Relaxed structures from a DFT study of gaseous TiCl3(NCO); name: trichloro(isocyanato)titanium

They can include metastable forms and fragments. An ion may have rearranged or come apart. Learned potentials proposed many of the starting structures.

The neutral form of TiCl3(NCO) (1 C, 3 Cl, 1 N, 1 O and 1 Ti atoms, singlet), relaxed in ωB97X-D3(BJ):
7
pbc="F F F"
Ti -0.718 -0.622 0.305
Cl -0.737 -2.373 -0.964
Cl -2.625 0.391 0.184
Cl -0.33 -1.204 2.351
O 2.314 2.004 -0.985
C 1.481 1.279 -0.63
N 0.615 0.524 -0.261

The cation of TiCl3(NCO) (1 C, 3 Cl, 1 N, 1 O and 1 Ti atoms, charge +1, doublet), relaxed in ωB97X-D3(BJ):
7
pbc="F F F"
Ti -0.416 -0.867 -0.661
Cl -1.488 -2.253 0.519
Cl -1.648 0.397 -1.833
Cl 1.165 -1.761 -1.742
O 1.214 2.381 1.89
C 0.805 1.514 1.251
N 0.368 0.59 0.575

The anion of TiCl3(NCO) (1 C, 3 Cl, 1 N, 1 O and 1 Ti atoms, charge -1, doublet), relaxed in ωB97X-D3(BJ):
7
pbc="F F F"
Ti 0.431 -0.931 0.159
Cl -1.189 -2.518 0.405
Cl 1.668 -1.222 -1.735
Cl 1.726 -1.06 2.034
O -1.379 2.963 -0.511
C -0.88 1.911 -0.291
N -0.377 0.858 -0.061

The neutral form of TiCl2(NCO) (1 C, 2 Cl, 1 N, 1 O and 1 Ti atoms, doublet), relaxed in ωB97X-D3(BJ):
6
pbc="F F F"
Ti 1.101 -0.244 -0.33
Cl 1.769 -2.336 -0.417
Cl 2.48 1.377 -0.879
O -2.888 0.641 0.869
C -1.797 0.404 0.546
N -0.664 0.159 0.211

The cation of TiCl2(NCO) (1 C, 2 Cl, 1 N, 1 O and 1 Ti atoms, charge +1, singlet), relaxed in ωB97X-D3(BJ):
6
pbc="F F F"
Ti 0.873 -0.619 -0.692
Cl 1.404 -2.259 0.521
Cl 2.426 0.789 -0.919
O -2.45 1.246 0.903
C -1.589 0.712 0.381
N -0.664 0.131 -0.194

The anion of TiCl2(NCO) (1 C, 2 Cl, 1 N, 1 O and 1 Ti atoms, charge -1, triplet), relaxed in ωB97X-D3(BJ):
6
pbc="F F F"
Ti 1.17 -0.343 -0.351
Cl 1.952 -2.534 -0.484
Cl 2.388 1.602 -0.842
O -2.938 0.731 0.893
C -1.835 0.426 0.559
N -0.737 0.118 0.226
